Relaxed structures from a DFT study of an adlayer of atomic P on Cu(111)

They can include metastable forms and reference structures, such as a clean host or a free molecule. Learned potentials proposed many of the starting structures, and made any amorphous part.

A slab (Cu64P14), relaxed in rev-vdW-DF2 with the first 32 atoms held:
78
Lattice="10.2041 0 0 -5.102 8.837 0 0 0 22.5" pbc="T T F"
Cu 1.276 0.736 6
Cu 3.826 0.736 6
Cu 6.378 0.736 6
Cu 8.929 0.736 6
Cu 0 2.946 6
Cu 2.551 2.946 6
Cu 5.102 2.946 6
Cu 7.653 2.946 6
Cu -1.276 5.155 6
Cu 1.275 5.155 6
Cu 3.826 5.155 6
Cu 6.378 5.155 6
Cu -2.551 7.364 6
Cu 0 7.364 6
Cu 2.551 7.364 6
Cu 5.102 7.364 6
Cu 0 0 8.083
Cu 2.551 0 8.083
Cu 5.102 0 8.083
Cu 7.653 0 8.083
Cu -1.276 2.209 8.083
Cu 1.275 2.209 8.083
Cu 3.826 2.209 8.083
Cu 6.378 2.209 8.083
Cu -2.551 4.418 8.083
Cu 0 4.418 8.083
Cu 2.551 4.418 8.083
Cu 5.102 4.418 8.083
Cu -3.827 6.628 8.083
Cu -1.276 6.628 8.083
Cu 1.276 6.628 8.083
Cu 3.826 6.628 8.083
Cu -0.012 1.464 10.148
Cu 5.085 1.491 10.149
Cu 2.541 5.907 10.14
Cu 5.086 5.905 10.134
Cu 2.522 1.477 10.177
Cu 7.652 1.485 10.169
Cu -1.288 3.681 10.156
Cu 1.259 3.673 10.156
Cu 3.807 3.675 10.191
Cu 6.365 3.674 10.19
Cu -2.572 5.901 10.151
Cu -0.016 5.901 10.153
Cu -3.837 8.111 10.165
Cu -1.28 8.104 10.177
Cu 1.251 8.105 10.17
Cu 3.807 8.122 10.165
Cu 3.794 0.748 12.195
Cu 6.359 0.745 12.181
Cu -0.033 2.906 12.202
Cu -1.327 5.152 12.188
Cu 1.274 5.15 12.176
Cu 3.786 5.178 12.204
Cu 6.354 5.182 12.204
Cu 5.074 7.428 12.202
Cu 1.238 0.745 12.306
Cu 8.901 0.752 12.305
Cu 2.518 2.961 12.339
Cu 5.069 2.966 12.333
Cu 7.62 2.966 12.341
Cu -2.577 7.38 12.272
Cu -0.022 7.358 12.34
Cu 2.522 7.372 12.251
P -0.002 5.476 14.085
P 5.064 4.746 14.232
P 1.738 8.493 14.229
P 6.202 1.821 14.332
P -1.108 2.156 14.281
P 1.094 2.179 14.285
P -3.601 6.384 14.299
P 3.578 6.463 14.275
P -1.763 8.487 14.253
P 3.98 1.786 14.366
P 1.851 4.245 14.446
P -1.849 4.26 14.436
P 5.118 8.048 14.437
P -0.006 7.481 15.219

A slab (Cu64P16), relaxed in rev-vdW-DF2 with the first 32 atoms held:
80
Lattice="10.2041 0 0 -5.102 8.837 0 0 0 22.5" pbc="T T F"
Cu 1.276 0.736 6
Cu 3.826 0.736 6
Cu 6.378 0.736 6
Cu 8.929 0.736 6
Cu 0 2.946 6
Cu 2.551 2.946 6
Cu 5.102 2.946 6
Cu 7.653 2.946 6
Cu -1.276 5.155 6
Cu 1.275 5.155 6
Cu 3.826 5.155 6
Cu 6.378 5.155 6
Cu -2.551 7.364 6
Cu 0 7.364 6
Cu 2.551 7.364 6
Cu 5.102 7.364 6
Cu 0 0 8.083
Cu 2.551 0 8.083
Cu 5.102 0 8.083
Cu 7.653 0 8.083
Cu -1.276 2.209 8.083
Cu 1.275 2.209 8.083
Cu 3.826 2.209 8.083
Cu 6.378 2.209 8.083
Cu -2.551 4.418 8.083
Cu 0 4.418 8.083
Cu 2.551 4.418 8.083
Cu 5.102 4.418 8.083
Cu -3.827 6.628 8.083
Cu -1.276 6.628 8.083
Cu 1.276 6.628 8.083
Cu 3.826 6.628 8.083
Cu 2.554 1.493 10.143
Cu 7.637 1.461 10.143
Cu -0.016 5.879 10.144
Cu 5.105 5.912 10.144
Cu -0.039 1.481 10.158
Cu 5.092 1.487 10.195
Cu -1.293 3.696 10.157
Cu 1.259 3.685 10.196
Cu 3.806 3.691 10.157
Cu 6.352 3.713 10.159
Cu -2.561 5.906 10.196
Cu 2.512 5.899 10.159
Cu -3.847 8.11 10.157
Cu -1.301 8.131 10.158
Cu 1.258 8.115 10.157
Cu 3.809 8.103 10.195
Cu 1.259 0.782 12.143
Cu 7.607 2.939 12.143
Cu 3.811 5.199 12.144
Cu -0.046 7.357 12.144
Cu 6.361 0.742 12.272
Cu 8.913 0.721 12.285
Cu 3.833 0.759 12.285
Cu -0.063 2.951 12.289
Cu 2.538 2.959 12.273
Cu 5.067 2.998 12.29
Cu 1.26 5.139 12.288
Cu -1.292 5.161 12.273
Cu 6.384 5.178 12.287
Cu -2.586 7.418 12.289
Cu 2.488 7.369 12.29
Cu 5.089 7.378 12.272
P 1.878 1.697 14.23
P 7.125 1.947 14.23
P -1.631 3.698 14.216
P 3.635 3.987 14.216
P 4.429 6.116 14.231
P -0.53 6.365 14.231
P 0.922 8.115 14.215
P -4.013 8.402 14.214
P 8.934 0.518 14.659
P 4.019 0.846 14.661
P 1.281 4.937 14.665
P 6.572 5.261 14.662
P 5.117 2.663 15.368
P 0.255 3.078 15.371
P -2.535 7.079 15.37
P 2.807 7.495 15.369

A slab (Cu64P16), relaxed in rev-vdW-DF2 with the first 32 atoms held:
80
Lattice="10.2041 0 0 -5.102 8.837 0 0 0 22.5" pbc="T T F"
Cu 1.276 0.736 6
Cu 3.826 0.736 6
Cu 6.378 0.736 6
Cu 8.929 0.736 6
Cu 0 2.946 6
Cu 2.551 2.946 6
Cu 5.102 2.946 6
Cu 7.653 2.946 6
Cu -1.276 5.155 6
Cu 1.275 5.155 6
Cu 3.826 5.155 6
Cu 6.378 5.155 6
Cu -2.551 7.364 6
Cu 0 7.364 6
Cu 2.551 7.364 6
Cu 5.102 7.364 6
Cu 0 0 8.083
Cu 2.551 0 8.083
Cu 5.102 0 8.083
Cu 7.653 0 8.083
Cu -1.276 2.209 8.083
Cu 1.275 2.209 8.083
Cu 3.826 2.209 8.083
Cu 6.378 2.209 8.083
Cu -2.551 4.418 8.083
Cu 0 4.418 8.083
Cu 2.551 4.418 8.083
Cu 5.102 4.418 8.083
Cu -3.827 6.628 8.083
Cu -1.276 6.628 8.083
Cu 1.276 6.628 8.083
Cu 3.826 6.628 8.083
Cu 7.645 1.46 10.136
Cu -1.291 3.695 10.143
Cu -0.008 5.878 10.136
Cu 1.26 8.114 10.143
Cu -0.032 1.477 10.165
Cu 2.554 1.488 10.164
Cu 5.085 1.476 10.175
Cu 1.267 3.682 10.199
Cu 3.791 3.692 10.153
Cu 6.347 3.709 10.158
Cu -2.568 5.894 10.175
Cu 2.519 5.896 10.165
Cu 5.106 5.906 10.163
Cu -3.862 8.11 10.153
Cu -1.306 8.127 10.158
Cu 3.818 8.1 10.199
Cu 7.62 2.95 12.135
Cu -0.033 7.369 12.135
Cu 6.359 0.745 12.227
Cu 1.257 0.778 12.165
Cu 5.048 2.997 12.226
Cu -1.294 5.164 12.227
Cu 3.809 5.196 12.164
Cu -2.606 7.417 12.226
Cu 3.844 0.743 12.325
Cu 8.922 0.704 12.286
Cu 2.509 2.924 12.339
Cu -0.06 2.96 12.265
Cu 1.269 5.123 12.285
Cu 6.395 5.161 12.325
Cu 5.06 7.343 12.338
Cu 2.491 7.377 12.265
P 7.109 1.906 14.139
P -0.544 6.325 14.139
P -1.557 3.62 14.248
P 3.817 3.767 14.164
P 0.993 8.039 14.248
P -3.838 8.186 14.165
P 1.789 1.506 14.354
P 4.34 5.926 14.353
P 8.765 0.491 14.666
P 4.152 0.693 14.703
P 1.112 4.91 14.664
P 6.704 5.111 14.701
P 5.228 2.53 15.423
P -2.425 6.949 15.423
P -0.221 2.155 15.482
P 2.331 6.575 15.481

A slab (Cu64P16), relaxed in rev-vdW-DF2 with the first 32 atoms held:
80
Lattice="10.2041 0 0 -5.102 8.837 0 0 0 22.5" pbc="T T F"
Cu 1.276 0.736 6
Cu 3.826 0.736 6
Cu 6.378 0.736 6
Cu 8.929 0.736 6
Cu 0 2.946 6
Cu 2.551 2.946 6
Cu 5.102 2.946 6
Cu 7.653 2.946 6
Cu -1.276 5.155 6
Cu 1.275 5.155 6
Cu 3.826 5.155 6
Cu 6.378 5.155 6
Cu -2.551 7.364 6
Cu 0 7.364 6
Cu 2.551 7.364 6
Cu 5.102 7.364 6
Cu 0 0 8.083
Cu 2.551 0 8.083
Cu 5.102 0 8.083
Cu 7.653 0 8.083
Cu -1.276 2.209 8.083
Cu 1.275 2.209 8.083
Cu 3.826 2.209 8.083
Cu 6.378 2.209 8.083
Cu -2.551 4.418 8.083
Cu 0 4.418 8.083
Cu 2.551 4.418 8.083
Cu 5.102 4.418 8.083
Cu -3.827 6.628 8.083
Cu -1.276 6.628 8.083
Cu 1.276 6.628 8.083
Cu 3.826 6.628 8.083
Cu 7.642 1.477 10.131
Cu 6.328 3.696 10.147
Cu -0.031 5.905 10.107
Cu 1.26 8.116 10.134
Cu -0.003 1.477 10.181
Cu 2.532 1.475 10.169
Cu 5.061 1.518 10.156
Cu -1.296 3.683 10.153
Cu 1.251 3.669 10.168
Cu 3.791 3.704 10.197
Cu -2.576 5.908 10.161
Cu 2.542 5.905 10.168
Cu 5.085 5.897 10.198
Cu -3.832 8.103 10.185
Cu -1.302 8.126 10.17
Cu 3.82 8.102 10.174
Cu 6.314 0.814 12.142
Cu 8.923 0.754 12.224
Cu 7.567 2.954 12.163
Cu -1.295 5.143 12.17
Cu 1.25 5.14 12.15
Cu -0.028 7.378 12.158
Cu 1.251 0.721 12.288
Cu 3.851 0.746 12.268
Cu 2.497 2.915 12.258
Cu 6.401 5.138 12.252
Cu 3.783 5.242 12.32
Cu -2.515 7.33 12.331
Cu 2.522 7.42 12.272
Cu 5.137 7.371 12.265
Cu -0.069 2.912 12.35
Cu 5.037 2.995 12.361
P 1.249 6.516 14.135
P 7.766 0.171 14.161
P 2.662 1.348 14.217
P 0.182 4.508 14.191
P 6.982 3.849 14.286
P 3.779 3.964 14.253
P -3.704 8.231 14.322
P 5.752 1.036 14.424
P -1.053 1.902 14.416
P -1.868 5.56 14.411
P 4.738 6.477 14.378
P -0.465 7.952 14.384
P 2.127 3.114 15.389
P 5.37 4.714 15.609
P 0.105 0.477 15.785
P 3.567 7.743 15.828
